Relaxed structures from a DFT study of N at the asymmetric 104° grain boundary (2 -3 5)/(-1 0 -1) in MnP-type NiSi

They can include metastable forms and reference structures, such as a clean host or a free molecule. Learned potentials proposed many of the starting structures, and made any amorphous part.

The guest in the perfect crystal (NNi72Si72), relaxed in r2SCAN:
145
Lattice="12.5625 0 0 3.4663 12.0748 0 0.1865 -5.8063 11.2966" pbc="T T T"
Si 12.658 1.31 0.32
Si 13.41 11.345 0.326
Si 2.754 3.282 0.356
Si 5.426 5.291 0.374
Si 8.101 7.312 0.377
Si 10.775 9.339 0.366
Si 5.426 -0.272 0.965
Si 8.113 1.737 0.998
Si 10.796 3.755 1.012
Si 13.458 5.782 0.983
Si 3.567 7.754 0.987
Si 6.251 9.772 0.982
Ni 7.689 -0.517 1.123
Ni 10.401 1.486 1.143
Ni 13.081 3.534 1.127
Ni 3.178 5.487 1.147
Ni 5.859 7.499 1.141
Ni 8.536 9.532 1.14
Ni 1.457 -0.465 1.178
Ni 4.062 1.515 1.202
Ni 6.755 3.53 1.213
Ni 9.442 5.558 1.221
Ni 12.113 7.59 1.219
Ni 14.734 9.541 1.185
Si 12.192 -0.896 2.409
Ni 4.574 9.213 2.537
Ni 3.728 -0.761 2.554
Ni 9.856 -0.696 2.555
Ni 6.354 1.247 2.563
Ni 12.649 1.405 2.551
Ni 2.712 3.273 2.628
Ni 9.051 3.272 2.568
Ni 5.409 5.292 2.634
Ni 11.74 5.31 2.573
Ni 8.109 7.331 2.639
Ni 14.395 7.28 2.562
Ni 10.797 9.371 2.638
Si 2.324 1.007 2.811
Si 4.999 3.036 2.785
Si 7.696 5.071 2.779
Si 10.391 7.106 2.794
Si 13.084 9.118 2.821
Si 7.689 -0.48 3.398
Si 10.371 1.522 3.403
Si 13.038 3.549 3.4
Si 3.159 5.474 3.409
Si 5.871 7.493 3.425
Si 8.562 9.544 3.406
Si 2.684 -2.039 4.114
Si 5.193 0.014 4.142
Si 7.864 2.044 4.12
Si 10.555 4.074 4.12
Si 13.247 6.082 4.146
Si 3.352 7.928 4.118
N 12.216 -0.926 4.155
Si 10.613 -1.428 4.747
Si 13.139 0.477 4.745
Si 3.334 2.444 4.765
Si 6.037 4.464 4.762
Si 8.735 6.496 4.768
Si 11.429 8.542 4.774
Ni 2.892 0.173 4.912
Ni 5.624 2.214 4.914
Ni 8.314 4.246 4.912
Ni 11.014 6.277 4.917
Ni 13.732 8.34 4.92
Ni 0.664 -2.267 5.012
Ni 6.593 -1.736 4.973
Ni 9.196 0.299 4.967
Ni 11.867 2.311 4.963
Ni 14.547 4.256 4.971
Ni 4.68 6.24 4.976
Ni 7.407 8.294 4.976
Ni 14.158 1.967 6.344
Ni 4.294 3.969 6.331
Ni 6.968 6.029 6.325
Ni 9.697 8.04 6.335
Ni 2.654 -1.996 6.429
Ni 8.904 -1.996 6.354
Ni 5.211 0.016 6.398
Ni 7.849 2.048 6.391
Ni 10.552 4.088 6.388
Ni 13.24 6.073 6.399
Ni 15.882 7.974 6.432
Ni 11.437 0.091 6.495
Si 12.832 3.804 6.55
Si 5.608 7.844 6.503
Si 4.891 -2.251 6.565
Si 7.501 -0.221 6.564
Si 10.116 1.853 6.562
Si 2.947 5.752 6.559
Si 12.841 -1.758 7.149
Si 2.952 0.215 7.181
Si 5.618 2.231 7.182
Si 8.299 4.265 7.172
Si 11 6.285 7.182
Si 13.679 8.293 7.192
Si 7.726 -3.249 7.897
Si 10.386 -1.243 7.941
Si 13.021 0.743 7.923
Si 3.125 2.747 7.89
Si 5.802 4.787 7.879
Si 8.488 6.814 7.871
Si 3.19 -2.812 8.523
Si 5.841 -0.795 8.539
Si 8.479 1.233 8.537
Si 11.161 3.256 8.523
Si 13.847 5.24 8.527
Si 3.961 7.234 8.523
Ni 5.478 -3.065 8.694
Ni 1.8 -1.021 8.74
Ni 8.128 -1.038 8.692
Ni 4.466 0.992 8.738
Ni 10.75 1.016 8.729
Ni 7.131 3.03 8.733
Ni 13.448 2.971 8.666
Ni 3.568 4.961 8.681
Ni 9.808 5.053 8.725
Ni 6.244 7 8.652
Ni 12.503 7.05 8.742
Ni 11.722 -3.013 8.753
Ni 1.446 -3.281 10.071
Ni 4.113 -1.289 10.105
Ni 6.769 0.736 10.117
Ni 9.443 2.749 10.105
Ni 12.097 4.77 10.079
Ni 8.47 6.817 10.14
Ni 14.799 6.765 10.105
Ni 7.696 -3.24 10.162
Ni 10.357 -1.236 10.184
Ni 13.027 0.786 10.165
Ni 3.125 2.776 10.159
Ni 5.802 4.796 10.154
Si 9.979 -3.502 10.317
Si 12.645 -1.481 10.318
Si 2.749 0.506 10.316
Si 5.411 2.531 10.308
Si 8.088 4.548 10.302
Si 10.75 6.574 10.302
Si 2.768 -5.038 10.901
Si 13.419 2.999 10.915
Si 3.562 4.988 10.927
Si 5.441 -3.054 10.954
Si 8.114 -1.029 10.961
Si 10.782 0.991 10.971

The guest in the perfect crystal (NNi72Si72), relaxed in r2SCAN:
145
Lattice="12.5625 0 0 3.4663 12.0748 0 0.1865 -5.8063 11.2966" pbc="T T T"
Si 2.733 3.232 0.339
Si 5.442 5.285 0.34
Si 8.168 7.326 0.345
Si 12.629 1.235 0.377
Si 10.838 9.354 0.367
Si 13.405 11.45 0.534
Si 6.282 9.77 0.947
Si 5.404 -0.257 0.978
Si 8.113 1.745 1.037
Si 10.798 3.803 0.991
Si 13.473 5.75 0.972
Si 3.738 7.55 0.958
Ni 14.995 9.215 0.96
Ni 13.061 3.476 1.14
Ni 3.18 5.399 1.124
Ni 5.964 7.499 1.119
Ni 8.577 9.551 1.136
Ni 1.415 -0.536 1.168
Ni 7.654 -0.502 1.159
Ni 4.054 1.512 1.202
Ni 10.397 1.569 1.178
Ni 6.759 3.543 1.214
Ni 9.467 5.591 1.214
Ni 12.195 7.624 1.2
N 14.217 10.577 1.941
Ni 4.586 9.256 2.53
Ni 3.687 -0.781 2.56
Ni 6.32 1.285 2.575
Ni 12.602 1.277 2.628
Ni 2.718 3.277 2.613
Ni 9.066 3.312 2.579
Ni 5.432 5.319 2.607
Ni 11.764 5.318 2.567
Ni 14.437 7.243 2.557
Ni 8.145 7.354 2.616
Ni 10.878 9.42 2.637
Si 12.313 -1.011 2.692
Si 13.187 9.155 2.733
Si 2.322 1.015 2.765
Si 4.992 3.077 2.768
Si 7.715 5.101 2.767
Si 10.437 7.143 2.771
Ni 9.521 -0.484 2.895
Si 13.053 3.517 3.401
Si 3.179 5.487 3.394
Si 5.904 7.522 3.396
Si 8.543 9.554 3.389
Si 7.474 -0.44 3.502
Si 10.383 1.569 3.459
Si 2.545 -2.03 4.127
Si 7.853 2.106 4.128
Si 10.589 4.088 4.131
Si 13.276 6.067 4.129
Si 3.389 8.039 4.077
Si 5.132 0.036 4.155
Si 13.203 0.473 4.746
Si 3.34 2.461 4.736
Si 6.059 4.498 4.746
Si 8.754 6.541 4.741
Ni 12.758 -1.797 4.838
Si 11.393 8.562 4.772
Si 10.477 -1.429 4.862
Ni 2.918 0.188 4.902
Ni 5.618 2.245 4.903
Ni 8.345 4.288 4.904
Ni 4.7 6.291 4.94
Ni 11.034 6.294 4.912
Ni 13.708 8.358 4.868
Ni 6.491 -1.766 5.02
Ni 11.905 2.309 4.989
Ni 14.571 4.273 4.961
Ni 7.389 8.323 4.973
Ni 9.137 0.377 5.069
Ni 11.531 0.028 6.349
Ni 1.635 1.988 6.309
Ni 4.319 3.998 6.302
Ni 7.01 6.032 6.316
Ni 9.663 8.048 6.349
Ni 2.505 -2.007 6.38
Ni 8.807 -2.02 6.372
Ni 5.178 0.026 6.418
Ni 7.884 2.071 6.409
Ni 10.581 4.094 6.401
Ni 13.262 6.093 6.384
Ni 15.901 8.082 6.357
Si 12.863 3.819 6.539
Si 2.977 5.807 6.513
Si 5.627 7.803 6.525
Si 4.798 -2.243 6.58
Si 7.459 -0.208 6.584
Si 10.18 1.835 6.574
Si 12.822 -1.784 7.137
Si 2.941 0.21 7.166
Si 5.649 2.236 7.165
Si 8.349 4.275 7.169
Si 11.016 6.3 7.174
Si 13.651 8.305 7.156
Si 3.163 2.759 7.84
Si 5.845 4.772 7.847
Si 7.694 -3.267 7.933
Si 10.359 -1.231 7.895
Si 13.052 0.755 7.884
Si 8.5 6.801 7.887
Si 3.143 -2.836 8.52
Si 5.841 -0.807 8.544
Si 8.535 1.227 8.538
Si 11.214 3.262 8.535
Si 13.884 5.245 8.501
Si 3.937 7.251 8.503
Ni 13.482 2.97 8.632
Ni 3.61 4.988 8.625
Ni 5.439 -3.071 8.685
Ni 11.683 -3.028 8.726
Ni 1.786 -1.044 8.71
Ni 8.128 -1.035 8.696
Ni 4.479 0.982 8.714
Ni 10.809 0.987 8.686
Ni 7.182 3.021 8.711
Ni 9.868 5.06 8.736
Ni 6.231 6.982 8.655
Ni 12.52 7.054 8.754
Ni 1.404 -3.332 10.087
Ni 4.109 -1.335 10.085
Ni 6.826 0.713 10.096
Ni 13.035 0.749 10.134
Ni 3.213 2.688 10.065
Ni 9.506 2.767 10.101
Ni 5.858 4.784 10.111
Ni 8.472 6.811 10.139
Ni 7.693 -3.245 10.183
Ni 10.371 -1.212 10.156
Ni 12.232 4.795 10.167
Ni 14.769 6.701 10.17
Si 9.982 -3.489 10.33
Si 12.641 -1.515 10.304
Si 2.753 0.447 10.279
Si 5.487 2.51 10.271
Si 8.137 4.544 10.286
Si 10.773 6.567 10.326
Si 13.516 2.939 10.848
Si 2.751 -5.081 10.92
Si 3.634 4.907 10.857
Si 5.442 -3.07 10.954
Si 8.143 -1.038 10.966
Si 10.836 1.009 10.957
